Relaxed structures from a DFT study of Nb on W's site in free-standing monolayer WSe2 (2H) under 4% biaxial tension

They can include metastable forms and reference structures, such as a clean host or a free molecule. Learned potentials proposed many of the starting structures, and made any amorphous part.

A slab (NbSe72W35, charge +2, net moment 3 μB), relaxed in r2SCAN+rVV10:
108
Lattice="20.5869 0 0 -10.2934 17.8287 0 0 0 19" pbc="T T F"
Se -0.005 2.049 7.867
Se 3.435 1.982 7.881
Se 6.865 1.981 7.88
Se 10.293 1.982 7.878
Se 13.722 1.981 7.879
Se 17.159 1.979 7.889
Se -1.722 4.988 7.87
Se 1.722 4.974 7.882
Se 5.149 4.956 7.88
Se 8.579 4.952 7.879
Se 12.008 4.953 7.88
Se 15.437 4.955 7.878
Se -3.434 7.931 7.88
Se 0.001 7.935 7.877
Se 3.433 7.932 7.875
Se 6.862 7.923 7.878
Se 10.294 7.924 7.88
Se 13.723 7.922 7.875
Se -5.141 10.89 7.879
Se -1.713 10.896 7.874
Se 1.713 10.896 7.877
Se 5.142 10.89 7.877
Se 8.577 10.893 7.879
Se 12.008 10.892 7.878
Se -6.835 13.843 7.871
Se 6.835 13.843 7.87
Se -3.422 13.862 7.877
Se 0 13.865 7.877
Se 3.422 13.861 7.879
Se 10.294 13.872 7.889
Se -8.521 16.8 7.866
Se -5.124 16.834 7.882
Se -1.707 16.835 7.875
Se 1.707 16.837 7.877
Se 5.112 16.826 7.869
Se 8.524 16.807 7.882
Nb 0.03 0.014 9.5
W 6.881 0.001 9.5
W 10.289 -0.001 9.5
W -1.719 3.027 9.5
W 1.721 2.992 9.5
W 5.146 2.972 9.501
W 8.583 2.971 9.5
W 12.007 2.974 9.5
W 15.44 2.972 9.5
W 6.865 5.947 9.501
W 10.289 5.941 9.5
W 13.727 5.945 9.5
W -3.438 5.953 9.5
W -0.004 5.958 9.5
W 3.441 5.958 9.5
W -1.712 8.921 9.5
W 1.718 8.923 9.5
W 5.143 8.913 9.5
W 8.578 8.91 9.5
W 12.013 8.915 9.5
W 15.432 8.911 9.5
W -6.858 11.874 9.5
W -3.422 11.885 9.5
W -0.005 11.884 9.5
W 3.429 11.878 9.5
W 6.856 11.877 9.5
W 10.293 11.887 9.5
W -8.532 14.827 9.5
W -5.136 14.848 9.5
W 8.531 14.826 9.5
W -1.708 14.855 9.5
W 1.709 14.859 9.5
W 5.135 14.851 9.5
W -6.842 17.823 9.5
W 3.42 17.826 9.5
W 6.811 17.802 9.5
Se -0.005 2.049 11.133
Se 3.435 1.982 11.119
Se 6.865 1.981 11.121
Se 10.293 1.982 11.123
Se 13.723 1.981 11.121
Se 17.159 1.979 11.111
Se -1.722 4.988 11.13
Se 1.722 4.974 11.119
Se 5.149 4.956 11.121
Se 8.579 4.952 11.122
Se 12.009 4.953 11.121
Se 15.437 4.954 11.123
Se -3.434 7.931 11.121
Se 0.001 7.935 11.123
Se 3.433 7.932 11.125
Se 6.862 7.923 11.122
Se 10.294 7.924 11.12
Se 13.723 7.922 11.125
Se -5.141 10.89 11.121
Se -1.713 10.896 11.126
Se 1.713 10.896 11.123
Se 5.142 10.89 11.124
Se 8.577 10.893 11.121
Se 12.008 10.892 11.122
Se -6.835 13.844 11.129
Se 6.835 13.843 11.13
Se -3.422 13.862 11.123
Se 0 13.865 11.123
Se 3.422 13.861 11.121
Se 10.294 13.872 11.112
Se -8.521 16.799 11.134
Se -5.124 16.834 11.119
Se -1.707 16.835 11.125
Se 1.707 16.837 11.123
Se 5.112 16.826 11.131
Se 8.525 16.807 11.119

A slab (NbSe72W35, charge +1), relaxed in r2SCAN+rVV10:
108
Lattice="20.5869 0 0 -10.2934 17.8287 0 0 0 19" pbc="T T F"
Se -0.001 2.038 7.873
Se 3.432 1.979 7.887
Se 6.867 1.979 7.882
Se 10.294 1.979 7.882
Se 13.721 1.979 7.886
Se 17.155 1.978 7.891
Se -1.722 4.979 7.881
Se 1.722 4.98 7.879
Se 5.15 4.954 7.879
Se 8.58 4.951 7.879
Se 12.009 4.951 7.882
Se 15.438 4.953 7.883
Se -3.432 7.933 7.878
Se 0 7.938 7.876
Se 3.432 7.935 7.876
Se 6.863 7.923 7.879
Se 10.294 7.921 7.881
Se 13.725 7.922 7.881
Se -5.138 10.889 7.879
Se -1.712 10.897 7.879
Se 1.713 10.898 7.879
Se 5.138 10.89 7.879
Se 8.576 10.891 7.885
Se 12.011 10.891 7.885
Se -6.841 13.846 7.885
Se 6.841 13.846 7.887
Se -3.419 13.859 7.881
Se 0 13.863 7.881
Se 3.419 13.859 7.883
Se 10.293 13.865 7.892
Se -8.527 16.806 7.876
Se -5.119 16.827 7.883
Se -1.705 16.832 7.88
Se 1.707 16.832 7.883
Se 5.119 16.828 7.887
Se 8.525 16.807 7.877
Nb 0 -0.001 9.5
W -1.718 3.002 9.499
W 1.719 3.002 9.496
W 5.147 2.97 9.497
W 8.58 2.971 9.499
W 12.007 2.97 9.502
W 15.441 2.97 9.502
W 6.864 5.943 9.497
W 10.294 5.941 9.5
W 13.724 5.943 9.501
W -3.437 5.958 9.499
W 0.001 5.963 9.497
W 3.438 5.959 9.496
W -5.144 8.914 9.5
W -1.715 8.921 9.499
W 1.716 8.921 9.498
W 5.145 8.914 9.499
W 8.578 8.911 9.5
W 12.01 8.911 9.501
W -6.85 11.87 9.502
W -3.425 11.881 9.501
W 0 11.885 9.501
W 3.425 11.881 9.502
W 6.851 11.87 9.502
W 10.294 11.884 9.502
W -8.552 14.837 9.502
W -5.128 14.845 9.501
W 5.129 14.845 9.504
W 8.552 14.837 9.503
W -1.709 14.852 9.503
W 1.709 14.852 9.504
W -6.833 17.815 9.499
W -3.413 17.824 9.5
W 0 17.825 9.503
W 3.413 17.825 9.504
W 6.833 17.814 9.503
Se 0.001 2.039 11.122
Se 3.431 1.981 11.107
Se 6.865 1.981 11.116
Se 10.293 1.98 11.121
Se 13.721 1.981 11.12
Se 17.157 1.98 11.111
Se -1.72 4.98 11.114
Se 1.723 4.98 11.112
Se 5.148 4.955 11.114
Se 8.578 4.952 11.118
Se 12.008 4.952 11.12
Se 15.439 4.955 11.118
Se -3.431 7.933 11.121
Se 0.001 7.936 11.119
Se 3.432 7.932 11.119
Se 6.862 7.922 11.118
Se 10.294 7.921 11.12
Se 13.725 7.922 11.12
Se -5.138 10.888 11.123
Se -1.712 10.895 11.122
Se 1.712 10.894 11.122
Se 5.138 10.887 11.123
Se 8.576 10.889 11.119
Se 12.012 10.89 11.119
Se -6.841 13.846 11.118
Se 6.842 13.845 11.12
Se -3.419 13.858 11.123
Se -0.001 13.861 11.125
Se 3.419 13.857 11.125
Se 10.294 13.865 11.113
Se -8.526 16.808 11.124
Se -5.12 16.829 11.117
Se -1.707 16.833 11.124
Se 1.706 16.833 11.125
Se 5.12 16.828 11.121
Se 8.528 16.808 11.127

A slab (NbSe72W35, charge +1, net moment 2 μB), relaxed in r2SCAN+rVV10:
108
Lattice="20.5869 0 0 -10.2934 17.8287 0 0 0 19" pbc="T T F"
Se 0 2.046 7.863
Se 3.436 1.981 7.885
Se 6.865 1.981 7.881
Se 10.294 1.984 7.879
Se 13.723 1.982 7.882
Se 17.152 1.981 7.885
Se -1.72 4.976 7.882
Se 1.72 4.976 7.882
Se 5.149 4.959 7.879
Se 8.581 4.953 7.879
Se 12.007 4.953 7.879
Se 15.438 4.959 7.879
Se -3.433 7.933 7.878
Se 0 7.939 7.876
Se 3.434 7.933 7.877
Se 6.861 7.923 7.878
Se 10.294 7.926 7.88
Se 13.726 7.923 7.878
Se -5.14 10.893 7.879
Se -1.711 10.897 7.877
Se 1.711 10.897 7.877
Se 5.14 10.893 7.879
Se 8.579 10.892 7.88
Se 12.008 10.892 7.88
Se -6.834 13.845 7.873
Se 6.834 13.845 7.873
Se -3.422 13.861 7.879
Se 0 13.867 7.878
Se 3.423 13.861 7.879
Se 10.293 13.874 7.892
Se -8.529 16.806 7.874
Se -5.12 16.834 7.88
Se -1.704 16.835 7.876
Se 1.705 16.835 7.876
Se 5.121 16.834 7.88
Se 8.53 16.807 7.874
Nb 0 0.021 9.5
W 10.294 0 9.501
W -1.719 2.996 9.5
W 1.719 2.995 9.5
W 5.147 2.975 9.5
W 8.58 2.974 9.5
W 12.007 2.973 9.501
W 15.441 2.976 9.501
W 6.864 5.945 9.5
W 10.294 5.944 9.501
W 13.723 5.945 9.501
W -3.439 5.958 9.501
W 0 5.965 9.5
W 3.439 5.958 9.5
W -5.147 8.916 9.501
W -1.715 8.922 9.501
W 1.715 8.922 9.501
W 5.147 8.916 9.501
W 8.574 8.913 9.501
W 12.013 8.913 9.501
W -6.857 11.877 9.501
W -3.422 11.882 9.501
W 0 11.887 9.501
W 3.423 11.882 9.501
W 6.857 11.877 9.501
W 10.294 11.889 9.501
W -8.53 14.83 9.5
W 8.531 14.83 9.501
W -5.134 14.851 9.501
W -1.71 14.857 9.501
W 1.711 14.857 9.501
W 5.134 14.851 9.501
W -6.834 17.82 9.5
W -3.412 17.825 9.5
W 3.412 17.826 9.501
W 6.834 17.82 9.501
Se 0 2.046 11.137
Se 3.436 1.981 11.115
Se 6.865 1.982 11.119
Se 10.293 1.984 11.122
Se 13.723 1.982 11.12
Se 17.152 1.981 11.116
Se -1.72 4.976 11.118
Se 1.72 4.976 11.118
Se 5.149 4.959 11.121
Se 8.581 4.953 11.122
Se 12.007 4.953 11.122
Se 15.438 4.959 11.122
Se -3.433 7.933 11.124
Se 0 7.939 11.125
Se 3.434 7.933 11.123
Se 6.861 7.923 11.123
Se 10.294 7.926 11.121
Se 13.726 7.923 11.123
Se -5.14 10.893 11.123
Se -1.711 10.897 11.125
Se 1.711 10.896 11.125
Se 5.14 10.893 11.123
Se 8.579 10.892 11.121
Se 12.008 10.892 11.121
Se -6.834 13.845 11.128
Se 6.834 13.845 11.129
Se -3.422 13.861 11.122
Se 0 13.867 11.124
Se 3.423 13.861 11.123
Se 10.294 13.874 11.109
Se -8.529 16.807 11.126
Se -5.12 16.835 11.121
Se -1.705 16.835 11.125
Se 1.705 16.835 11.126
Se 5.121 16.835 11.121
Se 8.53 16.807 11.127

A slab (NbSe72W35, net moment 1 μB), relaxed in r2SCAN+rVV10:
108
Lattice="20.5869 0 0 -10.2934 17.8287 0 0 0 19" pbc="T T F"
Se 0 2.038 7.873
Se 3.431 1.98 7.888
Se 6.866 1.98 7.88
Se 10.293 1.98 7.877
Se 13.722 1.981 7.879
Se 17.158 1.979 7.887
Se -1.721 4.978 7.88
Se 1.721 4.977 7.882
Se 5.148 4.953 7.881
Se 8.578 4.952 7.878
Se 12.008 4.952 7.878
Se 15.439 4.954 7.879
Se -3.432 7.932 7.876
Se 0 7.935 7.876
Se 3.432 7.931 7.877
Se 6.862 7.922 7.879
Se 10.293 7.922 7.878
Se 13.724 7.923 7.878
Se -5.139 10.889 7.875
Se -1.712 10.895 7.875
Se 1.714 10.895 7.876
Se 5.139 10.888 7.875
Se 8.576 10.892 7.88
Se 12.011 10.892 7.88
Se -6.842 13.848 7.88
Se 6.843 13.848 7.88
Se -3.42 13.859 7.876
Se 0.001 13.862 7.875
Se 3.421 13.859 7.875
Se 10.295 13.866 7.886
Se -8.526 16.808 7.872
Se -5.121 16.829 7.88
Se -1.707 16.833 7.875
Se 1.708 16.833 7.875
Se 5.121 16.829 7.878
Se 8.528 16.808 7.872
W -1.719 3.003 9.5
W 1.72 3 9.501
W 5.147 2.97 9.5
W 8.58 2.971 9.498
W 12.008 2.971 9.497
W 15.441 2.971 9.498
W 6.863 5.942 9.499
W 10.293 5.942 9.498
W 13.724 5.943 9.498
W -3.437 5.958 9.498
W 0 5.962 9.5
W 3.437 5.957 9.5
W -5.145 8.915 9.498
W -1.715 8.92 9.498
W 1.716 8.919 9.498
W 5.145 8.914 9.498
W 8.578 8.912 9.498
W 12.009 8.911 9.498
W -6.85 11.872 9.498
W -3.425 11.881 9.497
W 0.001 11.885 9.497
W 3.426 11.881 9.497
W 6.851 11.871 9.498
W 10.293 11.885 9.499
W -8.552 14.838 9.499
W -5.129 14.847 9.498
W 5.13 14.847 9.497
W 8.555 14.838 9.499
W -1.708 14.853 9.497
W 1.71 14.852 9.497
Nb -10.292 17.826 9.502
W -6.833 17.815 9.5
W -3.414 17.824 9.498
W 0 17.826 9.497
W 3.415 17.825 9.497
W 6.833 17.814 9.499
Se -0.001 2.039 11.128
Se 3.432 1.979 11.113
Se 6.867 1.979 11.117
Se 10.294 1.98 11.118
Se 13.722 1.98 11.116
Se 17.156 1.979 11.111
Se -1.722 4.979 11.118
Se 1.721 4.977 11.119
Se 5.148 4.954 11.118
Se 8.579 4.952 11.119
Se 12.009 4.952 11.118
Se 15.438 4.954 11.117
Se -3.432 7.932 11.12
Se 0 7.936 11.121
Se 3.432 7.932 11.121
Se 6.863 7.923 11.118
Se 10.293 7.922 11.119
Se 13.724 7.923 11.118
Se -5.138 10.889 11.12
Se -1.712 10.896 11.12
Se 1.714 10.896 11.12
Se 5.139 10.889 11.121
Se 8.576 10.892 11.117
Se 12.011 10.892 11.116
Se -6.841 13.847 11.117
Se 6.842 13.847 11.116
Se -3.419 13.859 11.119
Se 0.001 13.862 11.119
Se 3.421 13.859 11.119
Se 10.294 13.866 11.112
Se -8.524 16.806 11.128
Se -5.12 16.828 11.118
Se -1.706 16.833 11.12
Se 1.708 16.833 11.119
Se 5.119 16.829 11.117
Se 8.526 16.807 11.128

A slab (NbSe72W35, charge +1), relaxed in HSE06:
108
Lattice="20.5122 0 0 -10.2561 17.7641 0 0 0 19" pbc="T T F"
Se 0 2.036 7.883
Se 3.422 1.976 7.892
Se 6.844 1.974 7.885
Se 10.256 1.974 7.884
Se 13.669 1.974 7.886
Se 17.092 1.974 7.893
Se 5.131 4.94 7.885
Se 8.549 4.935 7.883
Se 11.964 4.935 7.884
Se 15.381 4.939 7.886
Se -1.716 4.969 7.886
Se 1.717 4.968 7.885
Se -3.42 7.907 7.881
Se 0 7.913 7.881
Se 3.42 7.908 7.88
Se 6.838 7.895 7.883
Se 10.256 7.893 7.883
Se 13.674 7.895 7.884
Se -5.118 10.849 7.881
Se 5.118 10.849 7.881
Se -1.706 10.858 7.881
Se 1.706 10.858 7.881
Se 8.544 10.851 7.885
Se 11.968 10.85 7.886
Se -6.812 13.794 7.886
Se -3.404 13.808 7.882
Se 0 13.812 7.882
Se 3.403 13.808 7.881
Se 6.812 13.793 7.886
Se 10.256 13.813 7.892
Se -8.493 16.746 7.882
Se 8.492 16.746 7.883
Se -5.096 16.767 7.886
Se -1.698 16.772 7.881
Se 1.698 16.772 7.882
Se 5.094 16.766 7.886
Nb 0.004 -0.002 9.497
W -1.713 3 9.498
W 1.713 2.996 9.497
W 5.129 2.961 9.498
W 8.55 2.962 9.5
W 11.963 2.961 9.5
W 15.385 2.96 9.499
W -3.427 5.94 9.5
W 0.001 5.946 9.499
W 3.427 5.942 9.499
W 6.839 5.922 9.5
W 10.256 5.921 9.5
W 13.673 5.924 9.5
W -5.126 8.883 9.5
W -1.709 8.891 9.5
W 1.709 8.89 9.5
W 5.126 8.883 9.5
W 8.547 8.88 9.5
W 11.965 8.879 9.5
W -6.825 11.827 9.5
W -3.412 11.838 9.5
W 0 11.843 9.501
W 3.411 11.839 9.5
W 6.824 11.825 9.499
W 10.257 11.842 9.499
W -8.519 14.78 9.498
W -5.107 14.791 9.499
W -1.702 14.8 9.5
W 1.702 14.798 9.5
W 5.107 14.791 9.499
W 8.517 14.782 9.498
W 6.801 17.747 9.498
W -6.804 17.752 9.498
W -3.399 17.761 9.499
W 0 17.762 9.5
W 3.398 17.762 9.5
Se 0 2.035 11.112
Se 3.421 1.975 11.104
Se 6.843 1.974 11.113
Se 10.256 1.974 11.117
Se 13.67 1.974 11.114
Se 17.093 1.974 11.104
Se 5.131 4.939 11.113
Se 8.548 4.935 11.117
Se 11.964 4.935 11.117
Se 15.381 4.938 11.114
Se -1.716 4.968 11.112
Se 1.717 4.966 11.111
Se -3.42 7.907 11.119
Se 0 7.912 11.118
Se 3.42 7.907 11.119
Se 6.838 7.895 11.116
Se 10.256 7.894 11.117
Se 13.674 7.895 11.117
Se -5.119 10.849 11.119
Se 5.118 10.849 11.119
Se -1.706 10.858 11.12
Se 1.706 10.857 11.119
Se 8.544 10.851 11.114
Se 11.968 10.851 11.114
Se -6.813 13.795 11.112
Se -3.405 13.808 11.118
Se 0 13.813 11.12
Se 3.404 13.808 11.119
Se 6.813 13.794 11.112
Se 10.256 13.814 11.105
Se -8.493 16.746 11.113
Se 8.494 16.746 11.112
Se -5.098 16.767 11.112
Se -1.699 16.773 11.119
Se 1.698 16.772 11.119
Se 5.095 16.766 11.113

A slab (NbSe72W35, charge +1, net moment 2 μB), relaxed in HSE06:
108
Lattice="20.5122 0 0 -10.2561 17.7641 0 0 0 19" pbc="T T F"
Se -0.005 2.045 7.875
Se 3.426 1.978 7.884
Se 6.843 1.973 7.883
Se 10.252 1.976 7.88
Se 13.671 1.977 7.884
Se 17.094 1.97 7.895
Se 5.13 4.94 7.883
Se 8.55 4.936 7.88
Se 11.964 4.933 7.883
Se 15.378 4.941 7.881
Se -1.714 4.975 7.877
Se 1.719 4.957 7.885
Se -3.42 7.903 7.882
Se 0 7.91 7.88
Se 3.422 7.905 7.878
Se 6.838 7.891 7.88
Se 10.254 7.895 7.883
Se 13.676 7.896 7.879
Se 5.119 10.848 7.88
Se 11.967 10.848 7.881
Se -5.122 10.851 7.882
Se -1.704 10.859 7.878
Se 1.707 10.855 7.879
Se 8.548 10.851 7.884
Se -6.804 13.792 7.876
Se -3.406 13.809 7.88
Se -0.002 13.815 7.879
Se 3.408 13.811 7.883
Se 6.806 13.788 7.874
Se 10.253 13.819 7.896
Se -8.488 16.737 7.875
Se 8.496 16.748 7.889
Se -5.104 16.774 7.885
Se -1.699 16.775 7.878
Se 1.698 16.773 7.88
Se 5.088 16.765 7.874
Nb 0.025 0.015 9.5
W 3.44 -0.002 9.5
W 10.256 0.002 9.5
W 13.658 -0.001 9.5
W -1.713 3.021 9.5
W 1.718 2.98 9.5
W 5.132 2.963 9.5
W 8.547 2.965 9.5
W 11.96 2.958 9.5
W 15.387 2.964 9.5
W 0.002 5.941 9.5
W 3.426 5.942 9.5
W 6.841 5.92 9.5
W 10.257 5.922 9.5
W 13.672 5.927 9.5
W 17.084 5.932 9.5
W -5.128 8.882 9.5
W -1.709 8.893 9.5
W 1.712 8.886 9.5
W 5.13 8.881 9.5
W 8.542 8.879 9.5
W 11.969 8.878 9.5
W -3.409 11.837 9.5
W 0.002 11.844 9.5
W 3.411 11.837 9.5
W 6.828 11.829 9.5
W 10.261 11.843 9.5
W 13.679 11.83 9.5
W -8.495 14.77 9.5
W -5.11 14.795 9.5
W -1.705 14.804 9.5
W 1.7 14.8 9.5
W 5.118 14.797 9.5
W 8.493 14.768 9.5
W 6.78 17.737 9.5
W -3.398 17.76 9.5
Se -0.005 2.045 11.125
Se 3.426 1.978 11.116
Se 6.843 1.973 11.117
Se 10.252 1.976 11.12
Se 13.671 1.977 11.116
Se 17.094 1.97 11.105
Se 5.13 4.94 11.117
Se 8.55 4.936 11.12
Se 11.964 4.933 11.118
Se 15.378 4.94 11.119
Se -1.714 4.975 11.123
Se 1.719 4.957 11.115
Se -3.42 7.903 11.119
Se 0 7.91 11.12
Se 3.423 7.905 11.123
Se 6.838 7.891 11.12
Se 10.254 7.895 11.118
Se 13.676 7.896 11.121
Se 5.119 10.849 11.12
Se 11.967 10.848 11.119
Se -5.122 10.851 11.119
Se -1.704 10.859 11.123
Se 1.707 10.855 11.121
Se 8.548 10.851 11.116
Se -6.804 13.792 11.124
Se -3.406 13.809 11.12
Se -0.002 13.815 11.121
Se 3.408 13.811 11.118
Se 6.806 13.788 11.126
Se 10.253 13.819 11.104
Se -8.488 16.737 11.125
Se 8.496 16.748 11.111
Se -5.104 16.774 11.115
Se -1.699 16.775 11.123
Se 1.698 16.773 11.12
Se 5.088 16.765 11.126

A slab (NbSe72W35, charge +1), relaxed in HSE06:
108
Lattice="20.5122 0 0 -10.2561 17.7641 0 0 0 19" pbc="T T F"
Se -0.002 2.035 7.886
Se 3.421 1.975 7.89
Se 6.843 1.975 7.886
Se 10.256 1.974 7.884
Se 13.671 1.975 7.885
Se 17.096 1.972 7.898
Se 5.13 4.938 7.886
Se 8.548 4.936 7.884
Se 11.965 4.935 7.885
Se 15.381 4.938 7.885
Se -1.715 4.975 7.881
Se 1.717 4.963 7.886
Se -3.42 7.907 7.882
Se 0.001 7.911 7.882
Se 3.42 7.906 7.881
Se 6.838 7.895 7.884
Se 10.256 7.893 7.884
Se 13.674 7.895 7.884
Se 5.12 10.849 7.881
Se -5.12 10.85 7.881
Se -1.706 10.858 7.882
Se 1.707 10.858 7.882
Se 8.545 10.852 7.886
Se 11.968 10.851 7.886
Se -6.817 13.797 7.887
Se -3.407 13.81 7.883
Se 0 13.813 7.882
Se 3.406 13.808 7.882
Se 6.817 13.796 7.886
Se 10.257 13.813 7.89
Se -8.488 16.743 7.875
Se 8.493 16.748 7.886
Se -5.1 16.77 7.887
Se -1.7 16.773 7.881
Se 1.699 16.773 7.883
Se 5.09 16.762 7.881
W 10.255 -0.001 9.5
W 13.657 -0.001 9.501
W -1.71 3.017 9.5
W 1.714 2.991 9.5
W 5.129 2.96 9.5
W 8.549 2.963 9.5
W 11.963 2.961 9.5
W 15.385 2.96 9.5
W -3.427 5.938 9.5
W 0.001 5.943 9.5
W 3.426 5.94 9.5
W 6.839 5.922 9.5
W 10.256 5.922 9.5
W 13.674 5.924 9.5
W -5.128 8.884 9.5
W -1.708 8.891 9.5
W 1.711 8.889 9.5
W 5.126 8.883 9.5
W 8.547 8.88 9.5
W 11.965 8.879 9.5
W -6.826 11.828 9.5
W -3.413 11.839 9.5
W 0 11.843 9.5
W 3.413 11.838 9.5
W 6.825 11.827 9.5
W 10.257 11.842 9.5
W -8.526 14.78 9.5
W -5.11 14.793 9.5
W -1.703 14.801 9.5
W 1.703 14.799 9.501
W 5.11 14.792 9.5
W 8.524 14.784 9.5
Nb -10.232 17.749 9.5
W 6.789 17.737 9.5
W -6.806 17.757 9.5
W -3.4 17.762 9.5
Se -0.002 2.035 11.114
Se 3.421 1.975 11.11
Se 6.842 1.975 11.115
Se 10.256 1.974 11.117
Se 13.671 1.975 11.116
Se 17.097 1.972 11.102
Se 5.13 4.938 11.114
Se 8.548 4.936 11.117
Se 11.965 4.935 11.116
Se 15.381 4.938 11.116
Se -1.715 4.975 11.119
Se 1.717 4.963 11.114
Se -3.42 7.907 11.118
Se 0.001 7.911 11.118
Se 3.42 7.906 11.12
Se 6.838 7.895 11.116
Se 10.256 7.893 11.117
Se 13.674 7.895 11.117
Se 5.12 10.849 11.12
Se -5.12 10.85 11.12
Se -1.706 10.858 11.119
Se 1.707 10.857 11.119
Se 8.545 10.852 11.115
Se 11.968 10.851 11.115
Se -6.817 13.797 11.113
Se -3.407 13.81 11.118
Se 0 13.813 11.119
Se 3.406 13.808 11.119
Se 6.818 13.796 11.114
Se 10.257 13.813 11.11
Se -8.488 16.744 11.125
Se 8.493 16.748 11.114
Se -5.1 16.77 11.113
Se -1.7 16.774 11.119
Se 1.699 16.773 11.118
Se 5.09 16.762 11.119

A slab (NbSe72W35, net moment 1 μB), relaxed in HSE06:
108
Lattice="20.5122 0 0 -10.2561 17.7641 0 0 0 19" pbc="T T F"
Se 0 2.038 7.882
Se 3.419 1.973 7.89
Se 6.841 1.974 7.884
Se 10.256 1.974 7.882
Se 13.671 1.974 7.884
Se 17.095 1.973 7.892
Se 5.13 4.937 7.884
Se 8.548 4.935 7.882
Se 11.965 4.935 7.882
Se 15.382 4.937 7.884
Se -1.716 4.968 7.883
Se 1.716 4.964 7.884
Se -3.42 7.906 7.88
Se 0 7.91 7.88
Se 3.42 7.905 7.88
Se 6.838 7.895 7.883
Se 10.256 7.894 7.882
Se 13.674 7.895 7.882
Se -5.12 10.85 7.879
Se 5.12 10.849 7.88
Se -1.706 10.857 7.88
Se 1.707 10.857 7.88
Se 8.545 10.853 7.884
Se 11.967 10.852 7.884
Se -6.814 13.795 7.884
Se -3.406 13.809 7.88
Se 0 13.813 7.88
Se 3.406 13.809 7.88
Se 6.815 13.795 7.884
Se 10.257 13.816 7.891
Se -8.49 16.744 7.88
Se 8.491 16.745 7.882
Se -5.098 16.767 7.884
Se -1.7 16.773 7.88
Se 1.7 16.773 7.88
Se 5.096 16.766 7.883
W 10.256 -0.002 9.499
W -1.713 3.001 9.5
W 1.714 2.995 9.5
W 5.129 2.96 9.5
W 8.549 2.962 9.499
W 11.964 2.961 9.499
W 15.385 2.961 9.499
W -3.426 5.939 9.499
W 0 5.944 9.5
W 3.425 5.939 9.499
W 6.839 5.922 9.499
W 10.256 5.921 9.499
W 13.673 5.922 9.499
W -5.127 8.883 9.499
W -1.709 8.889 9.499
W 1.71 8.889 9.499
W 5.127 8.883 9.499
W 8.547 8.88 9.499
W 11.965 8.88 9.499
W -6.825 11.828 9.499
W -3.413 11.838 9.499
W 0 11.843 9.499
W 3.413 11.839 9.499
W 6.826 11.828 9.5
W 10.256 11.842 9.5
W -8.518 14.779 9.5
W -5.109 14.792 9.5
W -1.703 14.8 9.499
W 1.703 14.8 9.499
W 5.109 14.792 9.5
W 8.519 14.782 9.5
W 6.801 17.747 9.5
Nb -10.25 17.761 9.501
W -6.803 17.752 9.5
W -3.4 17.761 9.499
W 3.4 17.761 9.499
Se 0 2.039 11.119
Se 3.42 1.974 11.109
Se 6.842 1.974 11.115
Se 10.256 1.974 11.116
Se 13.671 1.974 11.115
Se 17.095 1.973 11.107
Se 5.13 4.937 11.115
Se 8.548 4.935 11.116
Se 11.965 4.935 11.116
Se 15.382 4.938 11.115
Se -1.716 4.968 11.116
Se 1.716 4.965 11.115
Se -3.42 7.906 11.119
Se 0 7.91 11.119
Se 3.42 7.905 11.119
Se 6.838 7.894 11.116
Se 10.256 7.894 11.117
Se 13.674 7.895 11.116
Se -5.12 10.849 11.119
Se 5.12 10.849 11.119
Se -1.706 10.857 11.118
Se 1.707 10.857 11.118
Se 8.545 10.852 11.115
Se 11.967 10.852 11.115
Se -6.813 13.795 11.116
Se -3.406 13.809 11.118
Se 0 13.813 11.119
Se 3.406 13.809 11.119
Se 6.815 13.795 11.116
Se 10.257 13.816 11.11
Se -8.489 16.744 11.121
Se 8.491 16.745 11.118
Se -5.098 16.767 11.116
Se -1.7 16.773 11.119
Se 1.7 16.773 11.119
Se 5.096 16.766 11.116
